Relaxed structures: P-6m2 GaSe(0001) on P63mc ZnS(0001)A [4H polytype]

4 cells of GaSe(0001) on 4 of ZnS(0001)A, with [11-20] along [11-20]; the film is strained by +1.0% and +1.0% in the plane and −0.4% along its normal. The learned potential PET-MAD placed the film on the substrate, for up to three pairs of terminations. DFT then relaxed up to 6 Å on each side of the interface, with the rest of the substrate held and the rest of the film rigid, and the same atoms of each slab alone.

The interface (32 Ga, 32 S, 32 Se and 32 Zn atoms), relaxed in r2SCAN+rVV10:
128
Lattice="7.5918 0 0 -3.7959 6.5747 0 0 0 69.12" pbc="T T F"
S 3.794 2.159 6.848
S -1.864 5.505 6.851
S 1.863 5.505 6.851
Zn 3.795 0.009 7.727
Zn 2.279 3.515 7.784
Zn 5.309 3.516 7.782
Zn 3.794 6.139 7.783
S -0.002 0.02 10.047
S -1.886 3.282 10.046
S 1.881 3.282 10.046
S 3.795 0.003 10.073
Zn 1.915 1.089 10.831
Zn 5.675 1.089 10.831
Zn -0.002 4.406 10.831
Zn 3.793 4.386 10.843
S 1.898 1.096 13.163
S 5.694 1.096 13.163
S 0 4.383 13.163
S 3.796 4.383 13.163
Zn 0 0 13.943
Zn 3.796 0 13.943
Zn -1.898 3.287 13.943
Zn 1.898 3.287 13.943
S 0 0 16.266
S 3.796 0 16.266
S -1.898 3.287 16.266
S 1.898 3.287 16.266
Zn 0 2.192 17.045
Zn 3.796 2.192 17.045
Zn -1.898 5.479 17.045
Zn 1.898 5.479 17.045
S 0 2.192 19.376
S 3.796 2.192 19.376
S -1.898 5.479 19.376
S 1.898 5.479 19.376
Zn 0 0 20.155
Zn 3.796 0 20.155
Zn -1.898 3.287 20.155
Zn 1.898 3.287 20.155
S 0 0 22.479
S 3.796 0 22.479
S -1.898 3.287 22.479
S 1.898 3.287 22.479
Zn 1.898 1.096 23.258
Zn 5.694 1.096 23.258
Zn 0 4.383 23.258
Zn 3.796 4.383 23.258
S 5.697 1.094 25.545
S 1.901 1.169 25.602
S 0.067 4.345 25.602
S 3.735 4.345 25.602
Zn -1.895 3.3 26.247
Zn -3.781 6.567 26.248
Zn -0.009 6.566 26.248
Zn 1.901 3.286 26.719
S -1.892 3.286 28.553
S -3.787 6.57 28.553
S 0.005 6.57 28.554
Zn -1.891 5.475 28.796
S 1.905 3.284 29.181
Zn -0.205 2.066 29.658
Zn 4.016 2.065 29.659
Zn 1.905 5.722 29.659
S 5.702 1.093 31.061
Se -1.886 3.32 33.608
Se 1.91 3.284 33.562
Se -3.754 6.554 33.609
Se -0.019 6.554 33.609
Ga 0.01 2.188 34.717
Ga 3.81 2.188 34.716
Ga 1.91 5.478 34.717
Ga -1.886 5.476 34.792
Ga 0.014 2.19 37.16
Ga 3.807 2.19 37.16
Ga -1.885 5.476 37.195
Ga 1.911 5.475 37.16
Se -1.885 3.285 38.308
Se 1.911 3.285 38.308
Se -3.783 6.572 38.308
Se 0.013 6.572 38.308
Se 0.012 2.189 41.567
Se 3.808 2.189 41.567
Se -1.886 5.476 41.567
Se 1.91 5.476 41.567
Ga 1.91 1.093 42.71
Ga 5.706 1.093 42.71
Ga 0.012 4.38 42.71
Ga 3.808 4.38 42.71
Ga 1.91 1.093 45.143
Ga 5.705 1.093 45.143
Ga 0.012 4.38 45.143
Ga 3.808 4.38 45.143
Se 0.012 2.189 46.286
Se 3.807 2.189 46.286
Se -1.886 5.476 46.286
Se 1.91 5.476 46.286
Se -1.885 3.284 49.547
Se 1.91 3.284 49.547
Se -3.784 6.571 49.547
Se 0.012 6.571 49.547
Ga 0.012 2.188 50.691
Ga 3.808 2.188 50.691
Ga -1.885 5.475 50.691
Ga 1.91 5.475 50.691
Ga 0.013 2.189 53.125
Ga 3.809 2.189 53.125
Ga -1.885 5.476 53.125
Ga 1.911 5.476 53.125
Se -1.885 3.285 54.268
Se 1.911 3.285 54.268
Se -3.783 6.572 54.268
Se 0.013 6.572 54.268
Se 0.012 2.189 57.527
Se 3.808 2.189 57.527
Se -1.886 5.476 57.527
Se 1.91 5.476 57.527
Ga 1.911 1.093 58.672
Ga 5.707 1.093 58.672
Ga 0.013 4.38 58.672
Ga 3.809 4.38 58.672
Ga 1.908 1.096 61.114
Ga 5.704 1.096 61.114
Ga 0.01 4.383 61.114
Ga 3.806 4.383 61.114
Se 0.011 2.192 62.261
Se 3.807 2.192 62.261
Se -1.887 5.479 62.261
Se 1.909 5.479 62.261

The strained slab of P-6m2 GaSe(0001) alone (32 Ga and 32 Se atoms), relaxed in r2SCAN+rVV10:
64
Lattice="7.5918 0 0 -3.7959 6.5747 0 0 0 43.2" pbc="T T F"
Se 1.911 3.126 7.259
Se 5.708 3.123 7.258
Se 0.012 6.41 7.26
Se 3.809 6.411 7.258
Ga 1.911 0.932 8.404
Ga 5.707 0.931 8.405
Ga 0.011 4.218 8.405
Ga 3.809 4.219 8.404
Ga 1.912 0.933 10.845
Ga 5.706 0.932 10.846
Ga 0.013 4.22 10.845
Ga 3.808 4.22 10.845
Se 1.911 3.124 11.989
Se 5.707 3.124 11.989
Se 0.013 6.412 11.989
Se 3.809 6.412 11.989
Se 1.911 0.932 15.249
Se 5.707 0.932 15.249
Se 0.013 4.22 15.249
Se 3.809 4.22 15.249
Ga 0.013 2.028 16.392
Ga 3.809 2.028 16.392
Ga -1.885 5.315 16.392
Ga 1.911 5.315 16.392
Ga 0.013 2.028 18.825
Ga 3.809 2.028 18.825
Ga -1.885 5.315 18.825
Ga 1.911 5.315 18.825
Se 1.911 0.932 19.967
Se 5.707 0.932 19.967
Se 0.013 4.219 19.967
Se 3.809 4.219 19.967
Se 1.912 3.124 23.228
Se 5.708 3.124 23.228
Se 0.014 6.411 23.228
Se 3.81 6.411 23.228
Ga 1.912 0.932 24.372
Ga 5.708 0.932 24.372
Ga 0.014 4.219 24.372
Ga 3.81 4.219 24.372
Ga 1.911 0.933 26.806
Ga 5.707 0.933 26.806
Ga 0.013 4.22 26.806
Ga 3.809 4.22 26.806
Se 1.911 3.124 27.949
Se 5.707 3.124 27.949
Se 0.013 6.412 27.949
Se 3.809 6.412 27.949
Se 1.911 0.932 31.209
Se 5.707 0.932 31.209
Se 0.013 4.22 31.209
Se 3.809 4.22 31.209
Ga 0.014 2.029 32.354
Ga 3.81 2.029 32.354
Ga -1.884 5.316 32.354
Ga 1.912 5.316 32.354
Ga 0.01 2.028 34.796
Ga 3.806 2.028 34.796
Ga -1.888 5.315 34.796
Ga 1.908 5.315 34.796
Se 1.908 0.933 35.942
Se 5.704 0.933 35.942
Se 0.01 4.221 35.942
Se 3.806 4.221 35.942

The interface (32 Ga, 32 S, 32 Se and 32 Zn atoms), relaxed in r2SCAN+rVV10:
128
Lattice="7.5918 0 0 -3.7959 6.5747 0 0 0 69.12" pbc="T T F"
S -1.9 3.336 6.817
S -3.764 6.56 6.816
S -0.039 6.561 6.818
Zn -0.384 1.977 7.746
Zn 4.178 1.977 7.747
Zn -1.901 5.486 7.704
Zn 1.894 5.923 7.748
S 0.001 2.197 10.018
S 3.793 2.196 10.018
S 1.897 5.48 10.019
S -1.899 5.483 10.059
Zn -1.899 3.304 10.81
Zn 1.897 3.291 10.796
Zn -3.784 6.572 10.811
Zn -0.013 6.571 10.811
S 0 0 13.134
S 3.796 0 13.134
S -1.898 3.287 13.134
S 1.898 3.287 13.134
Zn 1.898 1.096 13.913
Zn 5.694 1.096 13.913
Zn 0 4.383 13.913
Zn 3.796 4.383 13.913
S 1.898 1.096 16.244
S 5.694 1.096 16.244
S 0 4.383 16.244
S 3.796 4.383 16.244
Zn 0 0 17.024
Zn 3.796 0 17.024
Zn -1.898 3.287 17.024
Zn 1.898 3.287 17.024
S 0 0 19.347
S 3.796 0 19.347
S -1.898 3.287 19.347
S 1.898 3.287 19.347
Zn 0 2.192 20.126
Zn 3.796 2.192 20.126
Zn -1.898 5.479 20.126
Zn 1.898 5.479 20.126
S 0 2.192 22.457
S 3.796 2.192 22.457
S -1.898 5.479 22.457
S 1.898 5.479 22.457
Zn 0 0 23.236
Zn 3.796 0 23.236
Zn -1.898 3.287 23.236
Zn 1.898 3.287 23.236
S -1.897 3.293 25.511
S 0.068 0.043 25.576
S 3.731 0.043 25.576
S 1.899 3.216 25.577
Zn 5.695 1.068 26.22
Zn 0.031 4.405 26.223
Zn 3.768 4.405 26.222
Zn 1.9 1.102 26.706
S 5.697 1.106 28.528
S 0.003 4.394 28.532
S 3.799 4.395 28.531
Zn -1.895 3.298 28.756
S 1.901 1.107 29.173
Zn 1.901 3.551 29.645
Zn 0.219 6.463 29.643
Zn 3.584 6.463 29.642
S 1.902 5.495 31.043
Se 0.029 0.067 33.649
Se 3.761 0.066 33.648
Se -1.901 3.336 33.599
Se 1.895 3.296 33.653
Ga 1.895 1.142 34.833
Ga 5.691 1.143 34.754
Ga -0.002 4.432 34.754
Ga 3.792 4.432 34.754
Ga 1.895 1.145 37.234
Ga 5.69 1.147 37.198
Ga -0.005 4.432 37.198
Ga 3.794 4.432 37.198
Se -0.003 0.049 38.346
Se 3.793 0.049 38.346
Se -1.901 3.337 38.346
Se 1.895 3.337 38.346
Se -0.002 2.241 41.606
Se 3.794 2.241 41.606
Se -1.9 5.528 41.606
Se 1.896 5.528 41.606
Ga -0.002 0.049 42.75
Ga 3.794 0.049 42.75
Ga -1.9 3.337 42.75
Ga 1.896 3.337 42.75
Ga -0.003 0.05 45.184
Ga 3.793 0.05 45.184
Ga -1.901 3.338 45.184
Ga 1.895 3.338 45.184
Se -0.003 2.242 46.327
Se 3.793 2.242 46.327
Se -1.901 5.529 46.327
Se 1.895 5.529 46.327
Se -0.003 0.05 49.587
Se 3.793 0.05 49.587
Se -1.901 3.337 49.587
Se 1.895 3.337 49.587
Ga 1.895 1.145 50.73
Ga 5.691 1.145 50.73
Ga -0.003 4.433 50.73
Ga 3.793 4.433 50.73
Ga 1.895 1.145 53.163
Ga 5.691 1.145 53.163
Ga -0.003 4.432 53.163
Ga 3.793 4.432 53.163
Se -0.003 0.049 54.305
Se 3.793 0.049 54.305
Se -1.901 3.337 54.305
Se 1.895 3.337 54.305
Se -0.002 2.241 57.566
Se 3.794 2.241 57.566
Se -1.9 5.528 57.566
Se 1.896 5.528 57.566
Ga -0.001 0.05 58.712
Ga 3.795 0.05 58.712
Ga -1.899 3.338 58.712
Ga 1.897 3.338 58.712
Ga -0.005 0.049 61.154
Ga 3.79 0.049 61.154
Ga -1.903 3.336 61.154
Ga 1.892 3.336 61.154
Se -0.005 2.241 62.301
Se 3.791 2.241 62.301
Se -1.903 5.529 62.301
Se 1.893 5.529 62.301

The strained slab of P-6m2 GaSe(0001) alone (32 Ga and 32 Se atoms), relaxed in r2SCAN+rVV10:
64
Lattice="7.5918 0 0 -3.7959 6.5747 0 0 0 43.2" pbc="T T F"
Se -0.005 0.053 7.259
Se 3.793 0.055 7.258
Se -1.901 3.342 7.259
Se 1.894 3.341 7.259
Ga 1.892 1.148 8.402
Ga 5.689 1.149 8.403
Ga -0.005 4.437 8.403
Ga 3.791 4.437 8.403
Ga 1.891 1.149 10.843
Ga 5.687 1.15 10.843
Ga -0.007 4.437 10.844
Ga 3.79 4.438 10.844
Se -0.006 0.055 11.987
Se 3.79 0.055 11.987
Se -1.903 3.342 11.987
Se 1.892 3.342 11.987
Se -0.004 2.246 15.248
Se 3.792 2.246 15.248
Se -1.902 5.534 15.248
Se 1.894 5.534 15.248
Ga -0.004 0.055 16.392
Ga 3.792 0.055 16.392
Ga -1.902 3.342 16.392
Ga 1.894 3.342 16.392
Ga -0.005 0.056 18.826
Ga 3.791 0.056 18.826
Ga -1.903 3.343 18.826
Ga 1.893 3.343 18.826
Se -0.005 2.247 19.969
Se 3.791 2.247 19.969
Se -1.903 5.534 19.969
Se 1.893 5.534 19.969
Se -0.005 0.055 23.228
Se 3.791 0.055 23.228
Se -1.903 3.342 23.228
Se 1.893 3.342 23.228
Ga 1.893 1.151 24.371
Ga 5.689 1.151 24.371
Ga -0.005 4.438 24.371
Ga 3.791 4.438 24.371
Ga 1.893 1.15 26.804
Ga 5.688 1.15 26.804
Ga -0.005 4.438 26.804
Ga 3.79 4.438 26.804
Se -0.006 0.055 27.947
Se 3.79 0.055 27.947
Se -1.903 3.342 27.947
Se 1.892 3.342 27.947
Se -0.004 2.246 31.208
Se 3.792 2.246 31.208
Se -1.902 5.534 31.208
Se 1.894 5.534 31.208
Ga -0.004 0.055 32.353
Ga 3.792 0.055 32.353
Ga -1.901 3.343 32.353
Ga 1.894 3.343 32.353
Ga -0.008 0.054 34.796
Ga 3.788 0.054 34.796
Ga -1.906 3.341 34.796
Ga 1.89 3.341 34.796
Se -0.008 2.247 35.942
Se 3.788 2.247 35.942
Se -1.906 5.534 35.942
Se 1.89 5.534 35.942

The interface (32 Ga, 32 S, 32 Se and 32 Zn atoms), relaxed in r2SCAN+rVV10:
128
Lattice="7.5918 0 0 -3.7959 6.5747 0 0 0 69.12" pbc="T T F"
S -1.9 3.336 6.799
S -3.764 6.56 6.798
S -0.039 6.561 6.8
Zn -0.384 1.977 7.728
Zn 4.178 1.977 7.729
Zn -1.901 5.486 7.686
Zn 1.894 5.923 7.73
S 0.001 2.197 9.999
S 3.793 2.196 10
S -1.899 5.483 10.041
S 1.897 5.48 10.001
Zn -1.899 3.304 10.792
Zn 1.897 3.291 10.777
Zn -3.784 6.572 10.792
Zn -0.013 6.571 10.792
S 0 0 13.116
S 3.796 0 13.116
S -1.898 3.287 13.116
S 1.898 3.287 13.116
Zn 1.898 1.096 13.895
Zn 5.694 1.096 13.895
Zn 0 4.383 13.895
Zn 3.796 4.383 13.895
S 1.898 1.096 16.226
S 5.694 1.096 16.226
S 0 4.383 16.226
S 3.796 4.383 16.226
Zn 0 0 17.005
Zn 3.796 0 17.005
Zn -1.898 3.287 17.005
Zn 1.898 3.287 17.005
S 0 0 19.328
S 3.796 0 19.328
S -1.898 3.287 19.328
S 1.898 3.287 19.328
Zn 0 2.192 20.107
Zn 3.796 2.192 20.107
Zn -1.898 5.479 20.107
Zn 1.898 5.479 20.107
S 0 2.192 22.438
S 3.796 2.192 22.438
S -1.898 5.479 22.438
S 1.898 5.479 22.438
Zn 0 0 23.218
Zn 3.796 0 23.218
Zn -1.898 3.287 23.218
Zn 1.898 3.287 23.218
S 0.002 6.558 25.494
S 1.967 3.311 25.559
S 5.629 3.31 25.559
S 3.798 6.483 25.558
Zn 1.871 1.097 26.203
Zn 5.725 1.097 26.204
Zn 0.002 4.332 26.208
Zn 3.799 4.366 26.691
S 1.902 1.067 28.511
S 5.699 1.066 28.513
S 0.005 4.353 28.518
Zn 0.005 6.545 28.739
S 3.801 4.354 29.157
Zn 0.006 0.217 29.627
Zn -1.675 3.129 29.63
Zn 1.686 3.129 29.629
S 0.007 2.154 31.029
Se 0.013 6.423 33.618
Se 1.944 3.156 33.669
Se 5.674 3.156 33.67
Se 3.809 6.396 33.656
Ga 1.911 0.946 34.772
Ga 5.708 0.945 34.772
Ga 0.013 4.231 34.773
Ga 3.809 4.239 34.846
Ga 1.913 0.942 37.215
Ga 5.706 0.942 37.216
Ga 0.014 4.233 37.216
Ga 3.809 4.233 37.25
Se 1.911 3.135 38.363
Se 5.707 3.135 38.363
Se 0.014 6.423 38.363
Se 3.81 6.423 38.363
Se 1.911 0.943 41.622
Se 5.707 0.943 41.622
Se 0.014 4.231 41.622
Se 3.809 4.231 41.622
Ga 0.014 2.039 42.765
Ga 3.81 2.039 42.765
Ga -1.884 5.326 42.765
Ga 1.912 5.326 42.765
Ga 0.013 2.038 45.198
Ga 3.809 2.038 45.198
Ga -1.885 5.326 45.198
Ga 1.911 5.326 45.198
Se 1.911 0.943 46.341
Se 5.707 0.943 46.341
Se 0.013 4.23 46.341
Se 3.809 4.23 46.341
Se 1.912 3.134 49.602
Se 5.708 3.134 49.602
Se 0.014 6.422 49.602
Se 3.81 6.422 49.602
Ga 1.912 0.943 50.746
Ga 5.708 0.943 50.746
Ga 0.014 4.23 50.746
Ga 3.81 4.23 50.746
Ga 1.912 0.944 53.18
Ga 5.707 0.944 53.18
Ga 0.014 4.231 53.18
Ga 3.81 4.231 53.18
Se 1.911 3.135 54.322
Se 5.707 3.135 54.322
Se 0.014 6.423 54.322
Se 3.81 6.423 54.322
Se 1.911 0.943 57.582
Se 5.707 0.943 57.582
Se 0.014 4.231 57.582
Se 3.809 4.231 57.582
Ga 0.014 2.04 58.727
Ga 3.81 2.04 58.727
Ga -1.884 5.327 58.727
Ga 1.912 5.327 58.727
Ga 0.01 2.038 61.169
Ga 3.806 2.038 61.169
Ga -1.888 5.326 61.169
Ga 1.908 5.326 61.169
Se 1.908 0.944 62.316
Se 5.704 0.944 62.316
Se 0.01 4.231 62.316
Se 3.806 4.231 62.316
